Relaxed structures from a DFT study of Ir(acac)(CO)2 adsorbed on Ir(111)

They can include metastable forms and reference structures, such as a clean host or a free molecule. Learned potentials proposed many of the starting structures, and made any amorphous part.

A slab (C7H7Ir151O4), relaxed in rev-vdW-DF2 with the first 100 atoms held:
169
Lattice="13.643 0 0 -6.8215 11.8152 0 0 0 30" pbc="T T F"
Ir 1.364 0.788 6
Ir 4.093 0.788 6
Ir 6.821 0.788 6
Ir 9.55 0.788 6
Ir 12.279 0.788 6
Ir 0 3.151 6
Ir 2.729 3.151 6
Ir 5.457 3.151 6
Ir 8.186 3.151 6
Ir 10.914 3.151 6
Ir -1.364 5.514 6
Ir 1.364 5.514 6
Ir 4.093 5.514 6
Ir 6.822 5.514 6
Ir 9.55 5.514 6
Ir -2.729 7.877 6
Ir 0 7.877 6
Ir 2.729 7.877 6
Ir 5.457 7.877 6
Ir 8.186 7.877 6
Ir -4.093 10.24 6
Ir -1.364 10.24 6
Ir 1.364 10.24 6
Ir 4.093 10.24 6
Ir 6.822 10.24 6
Ir 0 0 8.228
Ir 2.729 0 8.228
Ir 5.457 0 8.228
Ir 8.186 0 8.228
Ir 10.914 0 8.228
Ir -1.364 2.363 8.228
Ir 1.364 2.363 8.228
Ir 4.093 2.363 8.228
Ir 6.822 2.363 8.228
Ir 9.55 2.363 8.228
Ir -2.729 4.726 8.228
Ir 0 4.726 8.228
Ir 2.729 4.726 8.228
Ir 5.457 4.726 8.228
Ir 8.186 4.726 8.228
Ir -4.093 7.089 8.228
Ir -1.364 7.089 8.228
Ir 1.364 7.089 8.228
Ir 4.093 7.089 8.228
Ir 6.821 7.089 8.228
Ir -5.457 9.452 8.228
Ir -2.729 9.452 8.228
Ir 0 9.452 8.228
Ir 2.729 9.452 8.228
Ir 5.457 9.452 8.228
Ir 0 1.575 10.456
Ir 2.729 1.575 10.456
Ir 5.457 1.575 10.456
Ir 8.186 1.575 10.456
Ir 10.914 1.575 10.456
Ir -1.364 3.938 10.456
Ir 1.364 3.938 10.456
Ir 4.093 3.938 10.456
Ir 6.822 3.938 10.456
Ir 9.55 3.938 10.456
Ir -2.729 6.301 10.456
Ir 0 6.301 10.456
Ir 2.729 6.301 10.456
Ir 5.457 6.301 10.456
Ir 8.186 6.301 10.456
Ir -4.093 8.665 10.456
Ir -1.364 8.665 10.456
Ir 1.364 8.665 10.456
Ir 4.093 8.665 10.456
Ir 6.821 8.665 10.456
Ir -5.457 11.027 10.456
Ir -2.729 11.027 10.456
Ir 0 11.027 10.456
Ir 2.729 11.027 10.456
Ir 5.457 11.027 10.456
Ir 1.364 0.788 12.684
Ir 4.093 0.788 12.684
Ir 6.821 0.788 12.684
Ir 9.55 0.788 12.684
Ir 12.279 0.788 12.684
Ir 0 3.151 12.684
Ir 2.729 3.151 12.684
Ir 5.457 3.151 12.684
Ir 8.186 3.151 12.684
Ir 10.914 3.151 12.684
Ir -1.364 5.514 12.684
Ir 1.364 5.514 12.684
Ir 4.093 5.514 12.684
Ir 6.822 5.514 12.684
Ir 9.55 5.514 12.684
Ir -2.729 7.877 12.684
Ir 0 7.877 12.684
Ir 2.729 7.877 12.684
Ir 5.457 7.877 12.684
Ir 8.186 7.877 12.684
Ir -4.093 10.24 12.684
Ir -1.364 10.24 12.684
Ir 1.364 10.24 12.684
Ir 4.093 10.24 12.684
Ir 6.822 10.24 12.684
Ir -0.002 0.002 14.903
Ir 2.733 -0.001 14.896
Ir 8.2 -0.001 14.902
Ir 10.91 0.003 14.915
Ir 12.256 2.346 14.947
Ir 1.364 2.361 14.902
Ir 4.1 2.36 14.894
Ir 6.836 2.355 14.917
Ir 9.558 2.351 14.902
Ir -2.722 4.718 14.9
Ir 0.003 4.719 14.902
Ir 2.734 4.723 14.896
Ir 5.463 4.721 14.894
Ir 8.194 4.72 14.904
Ir -4.088 7.086 14.9
Ir -1.36 7.086 14.898
Ir 1.372 7.09 14.902
Ir 4.095 7.09 14.902
Ir 6.825 7.086 14.896
Ir -2.723 9.45 14.9
Ir -5.454 9.45 14.898
Ir 0.01 9.45 14.9
Ir 2.732 9.48 14.947
Ir 5.455 9.453 14.903
Ir -1.355 11.811 14.904
Ir 0.041 1.57 17.08
Ir 2.741 1.571 17.086
Ir 5.461 1.578 17.077
Ir 8.162 1.589 17.07
Ir 1.38 3.94 17.084
Ir 4.098 3.935 17.085
Ir 6.821 3.934 17.077
Ir -1.346 3.966 17.088
Ir 9.559 3.977 17.078
Ir -2.723 6.306 17.087
Ir 0.003 6.299 17.089
Ir 2.735 6.286 17.084
Ir 5.467 6.292 17.086
Ir 8.188 6.304 17.087
Ir 1.349 8.635 17.088
Ir 4.118 8.631 17.08
Ir -4.087 8.661 17.082
Ir -1.365 8.657 17.087
Ir 6.832 8.653 17.083
Ir -5.443 11.024 17.083
Ir -2.73 11.025 17.087
Ir -0.029 11 17.078
Ir 5.506 10.999 17.076
Ir 10.974 1.613 17.316
Ir 2.726 10.957 17.317
Ir 9.247 0.964 19.317
C 11.227 1.537 19.258
C 2.918 10.776 19.258
H 4.867 0.009 20.089
H 7.862 5.234 20.084
O 7.545 0.291 20.206
O 11.967 1.682 20.167
O 8.978 2.775 20.204
O 3.16 10.063 20.168
C 6.614 1.047 20.696
C 7.859 3.203 20.695
C 6.712 2.428 20.9
C 5.356 0.308 21.033
C 7.867 4.662 21.03
H 5.838 2.933 21.307
H 4.66 0.921 21.616
H 8.797 4.921 21.556
H 6.996 4.955 21.627
H -1.223 11.199 21.575

A slab (C7H7Ir151O4), relaxed in rev-vdW-DF2 with the first 100 atoms held:
169
Lattice="13.643 0 0 -6.8215 11.8152 0 0 0 30" pbc="T T F"
Ir 1.364 0.788 6
Ir 4.093 0.788 6
Ir 6.821 0.788 6
Ir 9.55 0.788 6
Ir 12.279 0.788 6
Ir 0 3.151 6
Ir 2.729 3.151 6
Ir 5.457 3.151 6
Ir 8.186 3.151 6
Ir 10.914 3.151 6
Ir -1.364 5.514 6
Ir 1.364 5.514 6
Ir 4.093 5.514 6
Ir 6.822 5.514 6
Ir 9.55 5.514 6
Ir -2.729 7.877 6
Ir 0 7.877 6
Ir 2.729 7.877 6
Ir 5.457 7.877 6
Ir 8.186 7.877 6
Ir -4.093 10.24 6
Ir -1.364 10.24 6
Ir 1.364 10.24 6
Ir 4.093 10.24 6
Ir 6.822 10.24 6
Ir 0 0 8.228
Ir 2.729 0 8.228
Ir 5.457 0 8.228
Ir 8.186 0 8.228
Ir 10.914 0 8.228
Ir -1.364 2.363 8.228
Ir 1.364 2.363 8.228
Ir 4.093 2.363 8.228
Ir 6.822 2.363 8.228
Ir 9.55 2.363 8.228
Ir -2.729 4.726 8.228
Ir 0 4.726 8.228
Ir 2.729 4.726 8.228
Ir 5.457 4.726 8.228
Ir 8.186 4.726 8.228
Ir -4.093 7.089 8.228
Ir -1.364 7.089 8.228
Ir 1.364 7.089 8.228
Ir 4.093 7.089 8.228
Ir 6.821 7.089 8.228
Ir -5.457 9.452 8.228
Ir -2.729 9.452 8.228
Ir 0 9.452 8.228
Ir 2.729 9.452 8.228
Ir 5.457 9.452 8.228
Ir 0 1.575 10.456
Ir 2.729 1.575 10.456
Ir 5.457 1.575 10.456
Ir 8.186 1.575 10.456
Ir 10.914 1.575 10.456
Ir -1.364 3.938 10.456
Ir 1.364 3.938 10.456
Ir 4.093 3.938 10.456
Ir 6.822 3.938 10.456
Ir 9.55 3.938 10.456
Ir -2.729 6.301 10.456
Ir 0 6.301 10.456
Ir 2.729 6.301 10.456
Ir 5.457 6.301 10.456
Ir 8.186 6.301 10.456
Ir -4.093 8.665 10.456
Ir -1.364 8.665 10.456
Ir 1.364 8.665 10.456
Ir 4.093 8.665 10.456
Ir 6.821 8.665 10.456
Ir -5.457 11.027 10.456
Ir -2.729 11.027 10.456
Ir 0 11.027 10.456
Ir 2.729 11.027 10.456
Ir 5.457 11.027 10.456
Ir 1.364 0.788 12.684
Ir 4.093 0.788 12.684
Ir 6.821 0.788 12.684
Ir 9.55 0.788 12.684
Ir 12.279 0.788 12.684
Ir 0 3.151 12.684
Ir 2.729 3.151 12.684
Ir 5.457 3.151 12.684
Ir 8.186 3.151 12.684
Ir 10.914 3.151 12.684
Ir -1.364 5.514 12.684
Ir 1.364 5.514 12.684
Ir 4.093 5.514 12.684
Ir 6.822 5.514 12.684
Ir 9.55 5.514 12.684
Ir -2.729 7.877 12.684
Ir 0 7.877 12.684
Ir 2.729 7.877 12.684
Ir 5.457 7.877 12.684
Ir 8.186 7.877 12.684
Ir -4.093 10.24 12.684
Ir -1.364 10.24 12.684
Ir 1.364 10.24 12.684
Ir 4.093 10.24 12.684
Ir 6.822 10.24 12.684
Ir 1.361 2.358 14.903
Ir 4.091 2.358 14.894
Ir 6.821 2.36 14.895
Ir 9.551 2.355 14.903
Ir 12.279 2.354 14.9
Ir -0.001 4.723 14.9
Ir 2.73 4.723 14.897
Ir 5.458 4.726 14.901
Ir 8.181 4.728 14.903
Ir 10.914 4.723 14.897
Ir -1.365 7.086 14.9
Ir 1.367 7.087 14.898
Ir 4.099 7.089 14.902
Ir 6.822 7.118 14.946
Ir 9.545 7.088 14.901
Ir -2.734 9.447 14.904
Ir 0 9.451 14.897
Ir 2.735 9.454 14.902
Ir 5.465 9.454 14.916
Ir 8.175 9.452 14.901
Ir -4.105 11.805 14.918
Ir -1.367 11.813 14.895
Ir 1.369 11.813 14.902
Ir 4.119 11.799 14.946
Ir 6.818 11.804 14.901
Ir -0.005 1.615 17.081
Ir 2.732 1.572 17.081
Ir 5.455 1.574 17.084
Ir 8.172 1.577 17.083
Ir 10.901 1.603 17.084
Ir -1.369 3.943 17.088
Ir 1.365 3.942 17.087
Ir 4.082 3.929 17.087
Ir 6.817 3.924 17.085
Ir 9.547 3.936 17.087
Ir -2.726 6.294 17.085
Ir -0.003 6.299 17.082
Ir 2.719 6.29 17.087
Ir 5.433 6.265 17.083
Ir 8.2 6.275 17.084
Ir -4.064 8.64 17.079
Ir 4.044 8.633 17.077
Ir -1.362 8.663 17.086
Ir 1.352 8.661 17.085
Ir -5.432 11.046 17.072
Ir -2.73 11.031 17.078
Ir -0.012 11.024 17.087
Ir 2.688 11.021 17.079
Ir 6.821 8.595 17.313
Ir 5.397 11.063 17.313
C 6.631 8.413 19.255
Ir 7.123 10.415 19.317
C 5.141 10.979 19.254
H 1.645 2.874 20.094
H -2.134 9.486 20.099
O 0.561 0.41 20.207
O 6.387 7.698 20.163
O -4.819 9.747 20.21
O 4.397 11.119 20.161
C 1.677 0.842 20.701
C -3.892 10.505 20.704
C 2.825 0.07 20.91
C 1.66 2.301 21.039
C -2.632 9.772 21.044
H 3.696 0.578 21.321
H 0.737 2.549 21.58
H 2.538 2.601 21.622
H -2.872 8.84 21.575
H -1.944 10.383 21.637

A slab (C7H7Ir151O4), relaxed in rev-vdW-DF2 with the first 100 atoms held:
169
Lattice="13.643 0 0 -6.8215 11.8152 0 0 0 30" pbc="T T F"
Ir 1.364 0.788 6
Ir 4.093 0.788 6
Ir 6.821 0.788 6
Ir 9.55 0.788 6
Ir 12.279 0.788 6
Ir 0 3.151 6
Ir 2.729 3.151 6
Ir 5.457 3.151 6
Ir 8.186 3.151 6
Ir 10.914 3.151 6
Ir -1.364 5.514 6
Ir 1.364 5.514 6
Ir 4.093 5.514 6
Ir 6.822 5.514 6
Ir 9.55 5.514 6
Ir -2.729 7.877 6
Ir 0 7.877 6
Ir 2.729 7.877 6
Ir 5.457 7.877 6
Ir 8.186 7.877 6
Ir -4.093 10.24 6
Ir -1.364 10.24 6
Ir 1.364 10.24 6
Ir 4.093 10.24 6
Ir 6.822 10.24 6
Ir 0 0 8.228
Ir 2.729 0 8.228
Ir 5.457 0 8.228
Ir 8.186 0 8.228
Ir 10.914 0 8.228
Ir -1.364 2.363 8.228
Ir 1.364 2.363 8.228
Ir 4.093 2.363 8.228
Ir 6.822 2.363 8.228
Ir 9.55 2.363 8.228
Ir -2.729 4.726 8.228
Ir 0 4.726 8.228
Ir 2.729 4.726 8.228
Ir 5.457 4.726 8.228
Ir 8.186 4.726 8.228
Ir -4.093 7.089 8.228
Ir -1.364 7.089 8.228
Ir 1.364 7.089 8.228
Ir 4.093 7.089 8.228
Ir 6.821 7.089 8.228
Ir -5.457 9.452 8.228
Ir -2.729 9.452 8.228
Ir 0 9.452 8.228
Ir 2.729 9.452 8.228
Ir 5.457 9.452 8.228
Ir 0 1.575 10.456
Ir 2.729 1.575 10.456
Ir 5.457 1.575 10.456
Ir 8.186 1.575 10.456
Ir 10.914 1.575 10.456
Ir -1.364 3.938 10.456
Ir 1.364 3.938 10.456
Ir 4.093 3.938 10.456
Ir 6.822 3.938 10.456
Ir 9.55 3.938 10.456
Ir -2.729 6.301 10.456
Ir 0 6.301 10.456
Ir 2.729 6.301 10.456
Ir 5.457 6.301 10.456
Ir 8.186 6.301 10.456
Ir -4.093 8.665 10.456
Ir -1.364 8.665 10.456
Ir 1.364 8.665 10.456
Ir 4.093 8.665 10.456
Ir 6.821 8.665 10.456
Ir -5.457 11.027 10.456
Ir -2.729 11.027 10.456
Ir 0 11.027 10.456
Ir 2.729 11.027 10.456
Ir 5.457 11.027 10.456
Ir 1.364 0.788 12.684
Ir 4.093 0.788 12.684
Ir 6.821 0.788 12.684
Ir 9.55 0.788 12.684
Ir 12.279 0.788 12.684
Ir 0 3.151 12.684
Ir 2.729 3.151 12.684
Ir 5.457 3.151 12.684
Ir 8.186 3.151 12.684
Ir 10.914 3.151 12.684
Ir -1.364 5.514 12.684
Ir 1.364 5.514 12.684
Ir 4.093 5.514 12.684
Ir 6.822 5.514 12.684
Ir 9.55 5.514 12.684
Ir -2.729 7.877 12.684
Ir 0 7.877 12.684
Ir 2.729 7.877 12.684
Ir 5.457 7.877 12.684
Ir 8.186 7.877 12.684
Ir -4.093 10.24 12.684
Ir -1.364 10.24 12.684
Ir 1.364 10.24 12.684
Ir 4.093 10.24 12.684
Ir 6.822 10.24 12.684
Ir 2.724 0.001 14.905
Ir 13.637 0.003 14.914
Ir 1.342 2.345 14.946
Ir -1.357 2.356 14.881
Ir 4.095 2.361 14.898
Ir 6.832 2.364 14.889
Ir 9.555 2.366 14.918
Ir 0.006 4.72 14.893
Ir 2.734 4.721 14.897
Ir 5.465 4.727 14.896
Ir 8.209 4.712 14.929
Ir 10.908 4.711 14.931
Ir -1.361 7.083 14.901
Ir 1.37 7.087 14.895
Ir 4.104 7.092 14.902
Ir 6.824 7.088 14.908
Ir 9.552 7.08 14.897
Ir -2.728 9.448 14.897
Ir 0.003 9.446 14.896
Ir 2.738 9.446 14.893
Ir 8.18 9.451 14.905
Ir -1.362 11.813 14.892
Ir 1.369 11.811 14.902
Ir 4.102 11.812 14.891
Ir 5.46 9.492 14.962
Ir 10.905 1.571 17.008
Ir 2.779 1.571 17.077
Ir 5.468 1.568 17.082
Ir 8.179 1.55 17.068
Ir 4.112 3.94 17.083
Ir 6.81 3.933 17.08
Ir -1.325 3.975 17.058
Ir 1.391 3.971 17.084
Ir -2.725 6.316 17.083
Ir 0.012 6.305 17.084
Ir 2.733 6.302 17.087
Ir 5.462 6.287 17.086
Ir 8.194 6.306 17.09
Ir 4.076 8.638 17.091
Ir 6.842 8.647 17.093
Ir -4.088 8.654 17.086
Ir -1.361 8.659 17.082
Ir 1.362 8.656 17.084
Ir -5.42 10.992 17.08
Ir -2.717 11.024 17.082
Ir -0.01 11.016 17.081
Ir 2.697 10.992 17.068
Ir 0.088 1.609 17.298
Ir 9.564 3.892 17.251
Ir 5.421 10.984 17.38
C 0.343 1.476 19.233
Ir 11.955 1.194 19.282
C 5.317 10.934 19.334
C 9.555 3.455 19.507
H 8.763 4.168 19.764
C 9.189 2.085 19.918
C 10.864 3.904 19.947
H 7.072 2.518 19.995
O -1.757 3.146 20.035
H -3.338 5.986 20.021
O 10.009 1.119 20.062
O 1.08 1.523 20.156
H -1.588 5.653 20.296
O 5.322 10.265 20.308
H 7.517 0.81 20.353
C 7.812 1.86 20.469
C -2.611 5.297 20.471
H 7.844 2.094 21.549
H -2.785 5.269 21.561

A slab (C7H7Ir151O4), relaxed in rev-vdW-DF2 with the first 100 atoms held:
169
Lattice="13.643 0 0 -6.8215 11.8152 0 0 0 30" pbc="T T F"
Ir 1.364 0.788 6
Ir 4.093 0.788 6
Ir 6.821 0.788 6
Ir 9.55 0.788 6
Ir 12.279 0.788 6
Ir 0 3.151 6
Ir 2.729 3.151 6
Ir 5.457 3.151 6
Ir 8.186 3.151 6
Ir 10.914 3.151 6
Ir -1.364 5.514 6
Ir 1.364 5.514 6
Ir 4.093 5.514 6
Ir 6.822 5.514 6
Ir 9.55 5.514 6
Ir -2.729 7.877 6
Ir 0 7.877 6
Ir 2.729 7.877 6
Ir 5.457 7.877 6
Ir 8.186 7.877 6
Ir -4.093 10.24 6
Ir -1.364 10.24 6
Ir 1.364 10.24 6
Ir 4.093 10.24 6
Ir 6.822 10.24 6
Ir 0 0 8.228
Ir 2.729 0 8.228
Ir 5.457 0 8.228
Ir 8.186 0 8.228
Ir 10.914 0 8.228
Ir -1.364 2.363 8.228
Ir 1.364 2.363 8.228
Ir 4.093 2.363 8.228
Ir 6.822 2.363 8.228
Ir 9.55 2.363 8.228
Ir -2.729 4.726 8.228
Ir 0 4.726 8.228
Ir 2.729 4.726 8.228
Ir 5.457 4.726 8.228
Ir 8.186 4.726 8.228
Ir -4.093 7.089 8.228
Ir -1.364 7.089 8.228
Ir 1.364 7.089 8.228
Ir 4.093 7.089 8.228
Ir 6.821 7.089 8.228
Ir -5.457 9.452 8.228
Ir -2.729 9.452 8.228
Ir 0 9.452 8.228
Ir 2.729 9.452 8.228
Ir 5.457 9.452 8.228
Ir 0 1.575 10.456
Ir 2.729 1.575 10.456
Ir 5.457 1.575 10.456
Ir 8.186 1.575 10.456
Ir 10.914 1.575 10.456
Ir -1.364 3.938 10.456
Ir 1.364 3.938 10.456
Ir 4.093 3.938 10.456
Ir 6.822 3.938 10.456
Ir 9.55 3.938 10.456
Ir -2.729 6.301 10.456
Ir 0 6.301 10.456
Ir 2.729 6.301 10.456
Ir 5.457 6.301 10.456
Ir 8.186 6.301 10.456
Ir -4.093 8.665 10.456
Ir -1.364 8.665 10.456
Ir 1.364 8.665 10.456
Ir 4.093 8.665 10.456
Ir 6.821 8.665 10.456
Ir -5.457 11.027 10.456
Ir -2.729 11.027 10.456
Ir 0 11.027 10.456
Ir 2.729 11.027 10.456
Ir 5.457 11.027 10.456
Ir 1.364 0.788 12.684
Ir 4.093 0.788 12.684
Ir 6.821 0.788 12.684
Ir 9.55 0.788 12.684
Ir 12.279 0.788 12.684
Ir 0 3.151 12.684
Ir 2.729 3.151 12.684
Ir 5.457 3.151 12.684
Ir 8.186 3.151 12.684
Ir 10.914 3.151 12.684
Ir -1.364 5.514 12.684
Ir 1.364 5.514 12.684
Ir 4.093 5.514 12.684
Ir 6.822 5.514 12.684
Ir 9.55 5.514 12.684
Ir -2.729 7.877 12.684
Ir 0 7.877 12.684
Ir 2.729 7.877 12.684
Ir 5.457 7.877 12.684
Ir 8.186 7.877 12.684
Ir -4.093 10.24 12.684
Ir -1.364 10.24 12.684
Ir 1.364 10.24 12.684
Ir 4.093 10.24 12.684
Ir 6.822 10.24 12.684
Ir 2.724 0 14.907
Ir 10.923 0.002 14.902
Ir -1.359 2.359 14.88
Ir 1.358 2.365 14.915
Ir 4.09 2.365 14.906
Ir 6.828 2.364 14.894
Ir 9.553 2.37 14.917
Ir 0.01 4.728 14.869
Ir 5.461 4.723 14.905
Ir 8.205 4.72 14.901
Ir 10.903 4.727 14.915
Ir -4.072 7.072 14.921
Ir -1.373 7.077 14.929
Ir 1.371 7.084 14.892
Ir 4.098 7.08 14.899
Ir 6.83 7.084 14.898
Ir -5.453 9.45 14.907
Ir -2.727 9.443 14.895
Ir 0.004 9.447 14.901
Ir 2.734 9.45 14.895
Ir 5.467 9.452 14.899
Ir -1.363 11.813 14.897
Ir 1.37 11.811 14.899
Ir 0.004 0.034 14.952
Ir 2.703 4.705 14.952
Ir -1.34 3.948 16.962
Ir 2.768 1.55 17.082
Ir 10.891 1.53 17.07
Ir 5.469 1.572 17.083
Ir 8.174 1.563 17.084
Ir 4.135 3.93 17.086
Ir 6.838 3.929 17.083
Ir 0.038 6.339 17.058
Ir 2.749 6.328 17.088
Ir 5.473 6.302 17.084
Ir 8.171 6.302 17.073
Ir 6.827 8.646 17.085
Ir -4.082 8.666 17.088
Ir -1.357 8.682 17.085
Ir 1.376 8.668 17.084
Ir 4.096 8.66 17.086
Ir -5.436 11.005 17.089
Ir -2.722 11.017 17.085
Ir 0.004 11.023 17.083
Ir 2.729 11.015 17.084
Ir 5.445 10.987 17.087
Ir 9.597 3.906 17.198
Ir -2.717 6.269 17.224
Ir -0.03 1.52 17.348
Ir 1.433 3.971 17.336
Ir -0.451 3.476 19.239
C -0.091 1.422 19.298
C 1.566 3.899 19.319
C -3.009 5.557 19.323
C 10.265 4.086 19.386
H 9.778 6.18 19.611
O 11.222 3.167 19.694
H 8.184 4.46 19.94
C -1.79 6.03 19.94
H 8.717 2.762 20.115
O -0.719 5.341 20.077
C 9.022 3.811 20.225
O 2.308 4.028 20.228
H -2.551 8.036 20.189
O -0.011 0.762 20.272
H -0.774 7.862 20.405
C -1.751 7.39 20.571
H 9.276 3.989 21.286
H -1.884 7.261 21.66
